Relaxed point defects in Ca4CN4 (Pnma)

Each is one defect in a periodic cell, named by the atoms that it adds and removes. Nearby atoms may have rearranged, and its site needn't be the most stable one. Unless it was free, the lattice is the bulk crystal's, which may come from another functional.

One C vacancy (C11Ca48N48, charge -3, atomic moments summing to 0.7 μB), relaxed in r2SCAN:
107
Lattice="0 -10.6664 0 -11.4138 0 0 0 0 -13.8412" pbc="T T T"
N -8.655 -9.779 -13.406
Ca -1.314 -9.777 -13.256
Ca -1.357 -6.244 -13.271
N -8.345 -6.108 -13.293
N -8.345 -2.781 -13.293
Ca -1.359 -2.646 -13.271
C -7.279 -6.138 -12.672
C -7.279 -2.75 -12.672
Ca -4.313 -8.067 -12.247
N -0.028 -7.964 -12.201
N -11.41 -4.444 -12.216
Ca -4.277 -4.444 -12.219
N -0.028 -0.925 -12.2
Ca -4.313 -0.822 -12.247
N -6.203 -6.164 -12.06
N -6.203 -2.724 -12.06
Ca -10.006 -9.777 -11.562
N -5.787 -9.777 -11.529
Ca -10.072 -6.231 -11.509
Ca -10.071 -2.658 -11.508
N -2.877 -9.778 -11.298
N -3.024 -6.209 -11.245
N -3.023 -2.679 -11.245
Ca -1.577 -8 -10.493
Ca -1.589 -4.444 -10.511
Ca -1.577 -0.889 -10.493
Ca -7.24 -8.126 -10.412
Ca -7.241 -0.763 -10.412
Ca -7.306 -4.444 -10.267
N -8.749 -6.21 -9.509
N -8.749 -2.679 -9.509
N -8.737 -9.778 -9.433
Ca -4.523 -9.777 -9.442
Ca -4.42 -6.228 -9.306
Ca -4.42 -2.661 -9.307
N -0.517 -6.207 -8.681
N -0.517 -2.683 -8.682
N -0.516 -9.778 -8.64
Ca -9.973 -8.012 -8.57
Ca -9.999 -4.444 -8.56
Ca -9.972 -0.878 -8.57
N -5.722 -7.974 -8.479
N -5.714 -4.444 -8.546
N -5.722 -0.915 -8.48
C -1.618 -9.778 -8.074
C -1.607 -6.21 -8.094
C -1.607 -2.678 -8.095
Ca -7.093 -9.778 -7.51
N -2.707 -9.777 -7.491
Ca -7.107 -6.252 -7.528
N -2.684 -6.215 -7.489
N -2.684 -2.673 -7.489
Ca -7.108 -2.636 -7.528
Ca -4.364 -8.021 -6.401
N -8.785 -4.445 -6.364
Ca -4.374 -4.445 -6.376
Ca -4.365 -0.867 -6.401
N -8.77 -8 -6.338
N -8.77 -0.889 -6.338
C -9.837 -7.996 -5.717
C -9.851 -4.445 -5.74
C -9.838 -0.892 -5.717
N -5.698 -9.777 -5.303
Ca -1.422 -9.777 -5.298
N -5.725 -6.22 -5.298
Ca -1.429 -6.222 -5.311
N -5.724 -2.669 -5.299
Ca -1.429 -2.667 -5.311
N -10.914 -7.993 -5.103
N -10.926 -4.445 -5.125
N -10.914 -0.896 -5.103
Ca -7.043 -4.444 -4.571
Ca -7.003 -8.016 -4.514
Ca -7.003 -0.873 -4.515
N -2.677 -8 -4.361
N -2.687 -4.444 -4.371
N -2.677 -0.889 -4.362
Ca -4.136 -9.778 -3.587
Ca -4.128 -6.226 -3.614
Ca -4.128 -2.663 -3.614
Ca -9.765 -9.778 -3.264
Ca -9.835 -6.234 -3.311
Ca -9.834 -2.656 -3.31
N -8.377 -7.951 -2.582
N -8.393 -4.446 -2.587
N -8.376 -0.938 -2.582
Ca -1.291 -7.995 -2.37
Ca -1.336 -4.445 -2.36
Ca -1.291 -0.894 -2.37
N -5.2 -4.444 -1.854
N -5.175 -7.95 -1.84
N -5.175 -0.938 -1.84
N -0.037 -9.777 -1.669
Ca -7.125 -6.223 -1.625
N -0.031 -6.196 -1.63
Ca -7.127 -2.667 -1.626
N -0.032 -2.693 -1.63
Ca -7.169 -9.777 -1.276
C -4.102 -7.974 -1.218
C -4.141 -4.444 -1.211
C -4.102 -0.915 -1.218
N -3.038 -8.005 -0.591
Ca -10.052 -4.444 -0.566
N -3.085 -4.444 -0.569
N -3.039 -0.884 -0.591
Ca -9.956 -8.068 -0.499
Ca -9.956 -0.822 -0.5

One interstitial N atom (C12Ca48N49, charge +1, atomic moments summing to 1.2 μB), loosely relaxed in r2SCAN:
109
Lattice="0 -10.6664 0 -11.4138 0 0 0 0 -13.8412" pbc="T T T"
Ca -1.49 -2.672 -13.391
N -8.376 -9.779 -13.266
Ca -1.404 -9.768 -13.341
N -8.376 -6.228 -13.266
Ca -1.404 -6.244 -13.341
N -8.304 -2.671 -13.33
C -7.324 -9.788 -12.621
C -7.324 -6.221 -12.621
C -7.302 -2.672 -12.609
Ca -4.32 -4.464 -12.257
N -0.089 -4.484 -12.342
Ca -4.32 -0.884 -12.257
N -0.088 -0.861 -12.341
Ca -4.324 -8.006 -12.245
N -0.008 -8.006 -12.245
N -6.261 -9.796 -11.977
N -6.262 -6.215 -11.976
Ca -10.25 -2.674 -11.857
N -6.287 -2.672 -11.892
Ca -10.154 -9.808 -11.493
Ca -10.154 -6.202 -11.493
N -3.054 -9.784 -11.301
N -3.054 -6.228 -11.3
N -3.056 -2.673 -11.33
Ca -1.604 -4.442 -10.569
Ca -1.604 -0.904 -10.568
Ca -1.606 -8.006 -10.549
Ca -7.322 -8.006 -10.238
Ca -7.266 -4.515 -10.224
Ca -7.266 -0.829 -10.225
N -9.042 -2.672 -10
N -8.773 -9.818 -9.475
N -8.773 -6.193 -9.476
Ca -4.396 -9.778 -9.303
Ca -4.397 -6.235 -9.303
Ca -4.405 -2.673 -9.331
N -0.507 -9.78 -8.758
N -0.507 -6.229 -8.758
N -8.542 -2.672 -8.847
N -0.445 -2.671 -8.709
N -5.714 -8.006 -8.556
Ca -10.013 -8.006 -8.54
N -5.688 -4.449 -8.534
N -5.687 -0.896 -8.533
Ca -10.073 -4.559 -8.435
Ca -10.073 -0.785 -8.435
C -1.585 -9.779 -8.143
C -1.585 -6.229 -8.143
C -1.545 -2.671 -8.135
N -2.648 -9.773 -7.519
N -2.648 -6.235 -7.519
N -2.633 -2.671 -7.548
Ca -7.049 -9.788 -7.435
Ca -7.049 -6.223 -7.435
Ca -6.875 -2.673 -7.274
N -8.709 -8.007 -6.373
Ca -4.303 -8.006 -6.364
N -8.679 -4.506 -6.29
Ca -4.248 -4.472 -6.346
Ca -4.249 -0.872 -6.344
N -8.679 -0.842 -6.29
C -9.784 -8.005 -5.764
C -9.77 -4.473 -5.713
C -9.77 -0.872 -5.714
Ca -1.364 -2.674 -5.353
N -5.668 -9.779 -5.319
Ca -1.37 -9.774 -5.335
N -5.667 -6.232 -5.319
Ca -1.371 -6.237 -5.335
N -5.639 -2.673 -5.257
N -10.872 -8.004 -5.17
N -10.882 -4.449 -5.162
N -10.882 -0.893 -5.163
Ca -6.967 -8.005 -4.542
Ca -6.933 -4.471 -4.482
Ca -6.933 -0.876 -4.481
N -2.644 -8.006 -4.386
N -2.636 -4.456 -4.393
N -2.636 -0.89 -4.392
Ca -4.083 -9.776 -3.606
Ca -4.082 -6.236 -3.605
Ca -4.052 -2.674 -3.578
Ca -9.805 -9.769 -3.38
Ca -9.805 -6.243 -3.38
Ca -9.805 -2.673 -3.37
N -8.372 -8.006 -2.578
N -8.389 -4.463 -2.573
N -8.389 -0.883 -2.573
Ca -1.301 -8.006 -2.404
Ca -1.292 -4.46 -2.411
Ca -1.293 -0.885 -2.411
N -5.22 -4.457 -1.878
N -5.22 -0.886 -1.879
N -5.199 -8.004 -1.844
N -11.411 -9.773 -1.676
N -11.41 -6.238 -1.677
N -0.004 -2.672 -1.657
Ca -7.122 -9.774 -1.606
Ca -7.121 -6.238 -1.605
Ca -7.123 -2.672 -1.641
C -4.15 -4.455 -1.253
C -4.15 -0.888 -1.253
C -4.126 -8.004 -1.224
Ca -10.056 -4.49 -0.656
Ca -10.055 -0.855 -0.656
Ca -10.052 -8.005 -0.583
N -3.06 -8.004 -0.599
N -3.084 -4.451 -0.627
N -3.085 -0.893 -0.627

One interstitial N atom (C12Ca48N49, charge +3), relaxed in r2SCAN:
109
Lattice="0 -10.6664 0 -11.4138 0 0 0 0 -13.8412" pbc="T T T"
Ca -1.414 -9.757 -13.362
Ca -1.413 -2.685 -13.363
N -8.388 -9.772 -13.251
N -8.306 -6.221 -13.281
Ca -1.387 -6.221 -13.321
N -8.387 -2.669 -13.251
C -7.343 -9.769 -12.602
C -7.275 -6.222 -12.612
C -7.343 -2.674 -12.602
N -0.121 -0.887 -12.361
Ca -4.306 -7.995 -12.252
Ca -4.308 -4.447 -12.252
Ca -4.239 -0.888 -12.309
N -11.404 -8.026 -12.209
N -11.406 -4.416 -12.209
N -6.286 -9.756 -11.94
N -6.241 -6.222 -11.915
N -6.286 -2.688 -11.94
Ca -10.12 -6.22 -11.562
Ca -10.201 -9.888 -11.546
Ca -10.2 -2.556 -11.546
N -3.063 -9.776 -11.286
N -3.053 -6.22 -11.275
N -3.062 -2.667 -11.286
Ca -1.623 -0.888 -10.571
Ca -1.611 -7.993 -10.542
Ca -1.609 -4.45 -10.541
Ca -7.277 -7.933 -10.319
Ca -7.277 -4.51 -10.319
Ca -6.848 -0.889 -10.346
N -9.163 -0.887 -10.03
N -8.81 -6.221 -9.524
N -8.892 -10.375 -9.429
N -8.893 -2.067 -9.428
Ca -4.335 -9.73 -9.264
Ca -4.457 -6.222 -9.331
Ca -4.335 -2.714 -9.264
N -0.442 -9.753 -8.715
N -0.443 -2.69 -8.713
N -5.813 -8.025 -8.617
N -0.51 -6.222 -8.639
N -5.813 -4.418 -8.616
Ca -10.116 -7.909 -8.538
Ca -10.117 -4.534 -8.54
N -5.599 -0.887 -8.519
C -1.534 -9.738 -8.112
C -1.63 -6.221 -8.098
C -1.534 -2.704 -8.111
Ca -10.399 -0.887 -7.94
N -2.601 -9.732 -7.504
Ca -7.097 -6.221 -7.461
N -2.724 -6.221 -7.539
N -2.602 -2.71 -7.503
Ca -6.979 -9.837 -7.366
Ca -6.978 -2.605 -7.363
N -8.766 -8.085 -6.475
N -8.766 -4.358 -6.475
Ca -4.305 -7.98 -6.323
Ca -4.306 -4.462 -6.324
Ca -4.24 -0.889 -6.318
N -8.568 -0.888 -6.169
C -9.811 -8.041 -5.804
C -9.811 -4.402 -5.805
C -9.666 -0.888 -5.613
N -5.666 -9.766 -5.333
Ca -1.386 -9.756 -5.281
N -5.73 -6.22 -5.347
Ca -1.396 -6.22 -5.339
N -5.667 -2.677 -5.333
Ca -1.387 -2.688 -5.281
N -10.865 -7.997 -5.162
N -10.865 -4.447 -5.162
N -10.854 -0.887 -5.245
Ca -7.016 -8.006 -4.566
Ca -7.017 -4.436 -4.566
N -2.661 -7.983 -4.384
N -2.662 -4.46 -4.383
Ca -6.861 -0.888 -4.392
N -2.644 -0.887 -4.381
Ca -4.089 -9.752 -3.588
Ca -4.123 -6.221 -3.597
Ca -4.089 -2.69 -3.588
Ca -9.805 -9.768 -3.348
Ca -9.816 -6.22 -3.34
Ca -9.806 -2.675 -3.349
N -8.378 -8.001 -2.582
N -8.377 -4.441 -2.582
N -8.4 -0.888 -2.535
Ca -1.311 -7.979 -2.381
Ca -1.311 -4.464 -2.382
Ca -1.327 -0.887 -2.38
N -5.245 -0.888 -1.946
N -5.192 -8.003 -1.817
N -5.192 -4.44 -1.817
N -0.015 -9.765 -1.665
N -0.015 -2.678 -1.666
Ca -7.133 -9.757 -1.597
N -11.403 -6.221 -1.604
Ca -7.106 -6.221 -1.642
Ca -7.131 -2.685 -1.597
C -4.188 -0.888 -1.296
C -4.117 -7.993 -1.201
C -4.117 -4.45 -1.201
N -3.133 -0.888 -0.652
Ca -10.047 -8.008 -0.595
N -3.049 -7.985 -0.577
N -3.049 -4.458 -0.577
Ca -10.046 -4.434 -0.594
Ca -10.076 -0.888 -0.644

One interstitial N atom (C12Ca48N49, charge -3), relaxed in r2SCAN:
109
Lattice="0 -10.6664 0 -11.4138 0 0 0 0 -13.8412" pbc="T T T"
N -6.479 -1.356 -13.542
Ca -1.386 -9.786 -13.291
Ca -1.351 -6.204 -13.295
Ca -1.347 -2.674 -13.274
N -8.386 -6.354 -13.223
N -8.402 -9.664 -13.053
N -8.168 -2.928 -12.889
C -6.935 -2.294 -12.669
C -7.317 -6.259 -12.612
C -7.339 -9.581 -12.429
Ca -4.454 -0.933 -12.359
Ca -4.313 -7.953 -12.277
Ca -4.378 -4.327 -12.286
N -0.046 -7.992 -12.19
N -0.003 -4.455 -12.198
N -0.006 -0.878 -12.212
N -6.235 -6.177 -12.019
N -6.278 -9.486 -11.799
N -6.12 -2.627 -11.55
Ca -10.189 -9.759 -11.364
Ca -10.134 -6.224 -11.432
Ca -10.05 -2.674 -11.448
N -2.955 -2.672 -11.36
N -3.061 -9.733 -11.321
N -3.08 -6.188 -11.295
Ca -1.66 -7.975 -10.517
Ca -1.636 -4.417 -10.522
Ca -1.671 -0.891 -10.545
Ca -7.401 -4.307 -10.364
Ca -7.367 -0.906 -10.281
Ca -7.388 -7.938 -10.164
Ca -4.667 -2.632 -9.573
N -8.822 -9.732 -9.377
Ca -4.548 -9.748 -9.417
N -8.839 -6.189 -9.415
Ca -4.505 -6.17 -9.354
N -8.846 -2.618 -9.332
N -0.561 -9.749 -8.723
N -0.568 -6.216 -8.666
N -0.584 -2.652 -8.656
N -5.747 -7.954 -8.507
Ca -10.049 -4.402 -8.461
N -5.778 -4.432 -8.506
N -5.769 -0.84 -8.505
Ca -10.053 -7.965 -8.441
Ca -10.049 -0.863 -8.434
C -1.664 -9.753 -8.155
C -1.672 -6.212 -8.106
C -1.702 -2.661 -8.119
N -2.747 -9.755 -7.565
N -2.797 -2.672 -7.554
Ca -7.116 -6.172 -7.454
N -2.756 -6.209 -7.516
Ca -7.116 -2.645 -7.451
Ca -7.108 -9.777 -7.432
Ca -4.374 -4.417 -6.45
Ca -4.353 -0.899 -6.478
Ca -4.37 -7.988 -6.422
N -8.709 -7.982 -6.263
N -8.724 -4.44 -6.268
N -8.681 -0.86 -6.241
C -9.786 -8.001 -5.663
C -9.794 -4.458 -5.656
C -9.761 -0.89 -5.647
Ca -1.365 -9.782 -5.389
Ca -1.382 -6.224 -5.362
Ca -1.371 -2.673 -5.398
N -5.673 -9.775 -5.343
N -5.695 -6.232 -5.273
N -5.681 -2.684 -5.32
N -10.883 -8.015 -5.085
N -10.881 -4.47 -5.058
N -10.861 -0.915 -5.073
Ca -6.943 -4.452 -4.459
N -2.563 -0.894 -4.451
Ca -6.939 -8.04 -4.438
N -2.595 -7.996 -4.399
N -2.588 -4.452 -4.385
Ca -6.86 -0.901 -4.4
Ca -4.042 -9.781 -3.687
Ca -4.038 -2.673 -3.673
Ca -4.053 -6.221 -3.634
Ca -9.777 -6.269 -3.254
Ca -9.735 -2.714 -3.256
Ca -9.703 -9.828 -3.234
N -8.36 -8.039 -2.488
N -8.353 -4.543 -2.501
N -8.355 -0.961 -2.519
Ca -1.229 -8.027 -2.389
Ca -1.201 -4.452 -2.379
Ca -1.214 -0.911 -2.404
N -5.065 -0.874 -2.244
N -5.132 -8.029 -1.859
N -5.137 -4.512 -1.883
N -11.373 -9.805 -1.581
N -11.398 -6.251 -1.577
N -11.354 -2.676 -1.575
Ca -7.087 -6.333 -1.539
C -4.103 -0.879 -1.462
Ca -7.07 -2.758 -1.401
Ca -6.978 -10.202 -1.262
C -4.066 -4.475 -1.258
C -4.059 -8.01 -1.239
N -3.107 -0.88 -0.728
N -2.998 -7.991 -0.603
N -3.008 -4.441 -0.624
Ca -10 -8.038 -0.494
Ca -9.956 -0.941 -0.451
Ca -9.889 -4.415 -0.423

One interstitial N atom (C12Ca48N49, charge +2, atomic moments summing to 0.5 μB), loosely relaxed in r2SCAN:
109
Lattice="0 -10.6664 0 -11.4138 0 0 0 0 -13.8412" pbc="T T T"
Ca -1.501 -2.68 -13.383
N -8.382 -9.778 -13.261
Ca -1.418 -9.769 -13.335
N -8.383 -6.225 -13.262
Ca -1.423 -6.238 -13.336
N -8.322 -2.669 -13.325
C -7.33 -9.789 -12.617
C -7.331 -6.221 -12.618
C -7.317 -2.673 -12.608
N -0.085 -0.86 -12.35
Ca -4.331 -8.009 -12.262
N -0.007 -8.003 -12.258
Ca -4.322 -4.462 -12.271
N -0.08 -4.491 -12.348
Ca -4.329 -0.886 -12.271
N -6.266 -9.798 -11.975
N -6.267 -6.217 -11.975
N -6.298 -2.675 -11.896
Ca -10.263 -2.675 -11.835
Ca -10.156 -9.802 -11.48
Ca -10.155 -6.21 -11.48
N -3.071 -9.782 -11.306
N -3.073 -6.235 -11.304
N -3.069 -2.668 -11.333
Ca -1.607 -8.008 -10.556
Ca -1.616 -4.444 -10.586
Ca -1.61 -0.902 -10.581
Ca -7.335 -8.01 -10.229
Ca -7.271 -4.525 -10.228
Ca -7.269 -0.825 -10.224
N -9.037 -2.678 -9.98
N -8.781 -9.832 -9.459
N -8.779 -6.183 -9.463
Ca -4.405 -9.783 -9.307
Ca -4.401 -6.226 -9.31
Ca -4.404 -2.677 -9.335
N -0.511 -9.781 -8.768
N -0.512 -6.228 -8.767
N -8.537 -2.67 -8.83
N -0.447 -2.67 -8.716
N -5.707 -8.001 -8.555
Ca -10.012 -8.006 -8.53
N -5.695 -4.453 -8.53
N -5.69 -0.899 -8.527
Ca -10.08 -4.566 -8.419
Ca -10.086 -0.777 -8.412
C -1.588 -9.781 -8.152
C -1.59 -6.229 -8.151
C -1.546 -2.671 -8.139
N -2.65 -9.776 -7.525
N -2.651 -6.234 -7.525
N -2.632 -2.672 -7.548
Ca -7.054 -9.783 -7.435
Ca -7.061 -6.229 -7.43
Ca -6.886 -2.672 -7.259
N -8.705 -8.013 -6.359
Ca -4.29 -8.008 -6.39
Ca -4.24 -4.468 -6.36
Ca -4.236 -0.875 -6.36
N -8.668 -4.5 -6.277
N -8.657 -0.855 -6.271
C -9.782 -8.007 -5.754
C -9.762 -4.468 -5.707
C -9.755 -0.875 -5.709
Ca -1.364 -9.771 -5.353
Ca -1.359 -6.235 -5.354
Ca -1.355 -2.672 -5.366
N -5.661 -9.776 -5.319
N -5.659 -6.238 -5.318
N -5.629 -2.672 -5.254
N -10.871 -8.001 -5.162
N -10.877 -4.446 -5.162
N -10.875 -0.887 -5.174
Ca -6.965 -8.007 -4.526
Ca -6.92 -4.47 -4.464
Ca -6.913 -0.876 -4.455
N -2.635 -8 -4.396
N -2.628 -4.456 -4.403
N -2.624 -0.889 -4.401
Ca -4.07 -9.772 -3.603
Ca -4.073 -6.237 -3.599
Ca -4.042 -2.673 -3.579
Ca -9.793 -9.767 -3.38
Ca -9.797 -6.24 -3.386
Ca -9.8 -2.675 -3.375
N -8.369 -8 -2.568
N -8.39 -4.458 -2.565
N -8.392 -0.887 -2.567
Ca -1.303 -8.005 -2.415
Ca -1.293 -4.461 -2.422
Ca -1.299 -0.882 -2.42
N -5.201 -8.004 -1.857
N -5.223 -4.457 -1.892
N -5.223 -0.882 -1.899
N -11.41 -9.774 -1.678
N -11.405 -6.241 -1.675
N -0.004 -2.667 -1.66
Ca -7.12 -9.774 -1.591
Ca -7.114 -6.231 -1.591
Ca -7.117 -2.672 -1.616
C -4.153 -4.457 -1.266
C -4.156 -0.886 -1.268
C -4.127 -8.005 -1.236
Ca -10.033 -8.011 -0.566
N -3.061 -8.006 -0.613
Ca -10.039 -4.489 -0.64
N -3.086 -4.453 -0.643
N -3.091 -0.893 -0.641
Ca -10.034 -0.849 -0.636

One interstitial N atom (C12Ca48N49, charge -2, atomic moments summing to 0.7 μB), relaxed in r2SCAN:
109
Lattice="0 -10.6664 0 -11.4138 0 0 0 0 -13.8412" pbc="T T T"
N -6.481 -1.391 -13.493
Ca -1.37 -9.775 -13.29
Ca -1.358 -6.205 -13.294
Ca -1.352 -2.67 -13.28
N -8.393 -6.292 -13.209
N -8.39 -9.672 -13.082
N -8.249 -2.81 -12.972
C -7 -2.328 -12.682
C -7.321 -6.242 -12.598
C -7.327 -9.597 -12.456
Ca -4.314 -7.951 -12.273
Ca -4.374 -4.361 -12.289
Ca -4.379 -0.878 -12.341
N -0.04 -7.989 -12.189
N -0.013 -4.446 -12.196
N -0.011 -0.884 -12.203
N -6.236 -6.199 -12.005
N -6.263 -9.517 -11.829
N -6.197 -2.723 -11.625
Ca -10.179 -9.764 -11.375
Ca -10.149 -6.219 -11.419
Ca -10.084 -2.669 -11.424
N -3.006 -2.649 -11.359
N -3.062 -9.742 -11.323
N -3.081 -6.185 -11.291
Ca -1.653 -7.975 -10.521
Ca -1.642 -4.415 -10.525
Ca -1.656 -0.884 -10.537
Ca -7.394 -4.376 -10.264
Ca -7.372 -0.913 -10.265
Ca -7.375 -7.959 -10.167
Ca -4.631 -2.649 -9.52
N -8.811 -9.751 -9.389
Ca -4.524 -9.751 -9.396
N -8.827 -6.203 -9.414
Ca -4.488 -6.189 -9.338
N -8.833 -2.638 -9.337
N -0.553 -9.754 -8.736
N -0.561 -6.217 -8.697
N -0.581 -2.654 -8.685
N -5.738 -7.967 -8.505
N -5.768 -4.442 -8.503
N -5.759 -0.859 -8.527
Ca -10.043 -7.979 -8.445
Ca -10.05 -4.419 -8.449
Ca -10.037 -0.872 -8.433
C -1.651 -9.759 -8.157
C -1.657 -6.215 -8.119
C -1.694 -2.664 -8.136
N -2.73 -9.764 -7.56
N -2.786 -2.675 -7.564
N -2.734 -6.215 -7.517
Ca -7.1 -9.783 -7.433
Ca -7.108 -6.197 -7.434
Ca -7.113 -2.65 -7.434
Ca -4.342 -0.898 -6.463
Ca -4.351 -7.994 -6.413
Ca -4.357 -4.427 -6.434
N -8.71 -7.986 -6.266
N -8.725 -4.444 -6.266
N -8.681 -0.864 -6.246
C -9.783 -8.006 -5.656
C -9.794 -4.462 -5.651
C -9.759 -0.893 -5.649
Ca -1.368 -9.782 -5.379
Ca -1.383 -6.225 -5.356
Ca -1.376 -2.674 -5.392
N -5.668 -9.774 -5.341
N -5.69 -6.235 -5.276
N -5.678 -2.683 -5.318
N -10.872 -8.021 -5.063
N -10.88 -4.473 -5.052
N -10.856 -0.918 -5.069
Ca -6.946 -4.455 -4.469
Ca -6.936 -8.037 -4.449
N -2.597 -7.996 -4.394
N -2.6 -4.452 -4.392
Ca -6.867 -0.895 -4.415
N -2.574 -0.896 -4.448
Ca -4.037 -9.778 -3.682
Ca -4.038 -2.671 -3.668
Ca -4.052 -6.222 -3.627
Ca -9.765 -6.269 -3.252
Ca -9.744 -2.704 -3.262
Ca -9.724 -9.818 -3.241
N -8.329 -8.06 -2.468
N -8.345 -4.527 -2.503
N -8.348 -0.94 -2.502
Ca -1.229 -8.02 -2.392
Ca -1.208 -4.449 -2.392
Ca -1.225 -0.904 -2.406
N -5.089 -0.864 -2.215
N -5.14 -4.491 -1.867
N -5.137 -8.031 -1.843
N -11.378 -9.799 -1.582
N -11.385 -6.242 -1.581
N -11.362 -2.671 -1.578
Ca -7.08 -6.304 -1.533
Ca -7.061 -2.734 -1.475
Ca -7.023 -10.042 -1.359
C -4.115 -0.868 -1.449
C -4.061 -8.008 -1.229
C -4.066 -4.464 -1.248
N -3.12 -0.869 -0.715
N -2.997 -7.984 -0.599
N -3.005 -4.441 -0.617
Ca -10.004 -8.029 -0.488
Ca -9.934 -4.425 -0.455
Ca -9.979 -0.936 -0.454

One interstitial C atom (C13Ca48N48, charge +3, atomic moments summing to 0.4 μB), relaxed in r2SCAN:
109
Lattice="0 -10.6664 0 -11.4138 0 0 0 0 -13.8412" pbc="T T T"
Ca -1.444 -9.752 -13.364
Ca -1.446 -6.25 -13.364
N -8.485 -9.893 -13.138
N -8.484 -6.107 -13.137
N -7.906 -2.666 -13.033
C -7.366 -9.868 -12.612
C -7.365 -6.131 -12.61
C -6.847 -2.666 -12.404
Ca -4.182 -4.519 -12.328
Ca -4.184 -0.812 -12.332
Ca -4.355 -7.999 -12.243
N -0.033 -8 -12.175
N -6.228 -9.838 -12.118
N -6.228 -6.161 -12.113
N -0.212 -3.927 -12.068
N -0.213 -1.406 -12.066
C -0.889 -2.667 -11.88
N -5.795 -2.666 -11.733
N -2.311 -2.668 -11.684
Ca -10.237 -9.852 -11.373
Ca -10.238 -6.149 -11.372
Ca -9.772 -2.663 -11.43
N -3.049 -9.801 -11.285
N -3.048 -6.201 -11.286
Ca -1.648 -8 -10.498
Ca -7.404 -8 -10.267
Ca -1.663 -4.521 -10.302
Ca -1.662 -0.814 -10.304
Ca -7.312 -4.485 -10.184
Ca -7.314 -0.848 -10.185
N -8.827 -9.793 -9.51
N -8.827 -6.205 -9.512
N -8.732 -2.668 -9.399
Ca -4.487 -9.771 -9.295
Ca -4.486 -6.227 -9.295
Ca -4.608 -2.668 -9.309
N -0.514 -9.751 -8.769
N -0.514 -6.25 -8.768
N -5.785 -7.999 -8.572
N -0.555 -2.668 -8.581
Ca -10.037 -7.999 -8.496
N -5.758 -4.452 -8.483
N -5.757 -0.881 -8.485
Ca -10.019 -4.427 -8.439
Ca -10.018 -0.908 -8.441
C -1.602 -9.735 -8.165
C -1.602 -6.265 -8.165
C -1.699 -2.667 -8.099
N -2.684 -9.746 -7.577
N -2.685 -6.253 -7.577
N -2.82 -2.665 -7.583
Ca -7.119 -9.759 -7.413
Ca -7.118 -6.24 -7.413
Ca -7.136 -2.667 -7.372
Ca -4.37 -7.997 -6.374
Ca -4.372 -4.444 -6.379
Ca -4.372 -0.892 -6.379
N -8.782 -8 -6.308
N -8.826 -4.461 -6.233
N -8.826 -0.871 -6.233
C -9.834 -8 -5.659
C -9.882 -4.485 -5.594
C -9.883 -0.848 -5.595
Ca -1.423 -9.748 -5.411
Ca -1.426 -6.251 -5.409
Ca -1.437 -2.666 -5.426
N -5.721 -9.756 -5.315
N -5.723 -6.243 -5.313
N -5.756 -2.667 -5.275
N -10.891 -8 -5.008
N -10.94 -4.494 -4.942
N -10.94 -0.84 -4.942
Ca -6.996 -7.999 -4.491
Ca -6.97 -4.472 -4.466
N -2.673 -4.453 -4.469
Ca -6.97 -0.862 -4.466
N -2.672 -0.878 -4.469
N -2.631 -8.002 -4.376
Ca -4.078 -2.666 -3.657
Ca -4.086 -9.767 -3.637
Ca -4.084 -6.232 -3.64
Ca -9.718 -2.666 -3.395
Ca -9.755 -9.733 -3.269
Ca -9.755 -6.267 -3.271
Ca -1.141 -4.51 -2.667
Ca -1.14 -0.824 -2.665
N -8.387 -4.45 -2.463
N -8.386 -0.883 -2.463
N -8.338 -8 -2.45
Ca -1.24 -7.999 -2.412
N -5.216 -4.443 -1.919
N -5.216 -0.889 -1.919
N -5.143 -7.999 -1.776
N -11.384 -2.668 -1.763
Ca -7.077 -2.667 -1.571
N -11.394 -9.792 -1.52
Ca -7.091 -9.776 -1.509
N -11.392 -6.206 -1.518
Ca -7.09 -6.223 -1.509
C -4.134 -4.493 -1.33
C -4.134 -0.84 -1.331
C -4.063 -8 -1.176
N -3.046 -4.55 -0.739
Ca -10.005 -4.432 -0.655
Ca -10.007 -0.9 -0.655
N -3.046 -0.784 -0.74
Ca -10.026 -8.002 -0.455
N -2.994 -8.001 -0.548
Ca -1.629 -2.666 -0.167
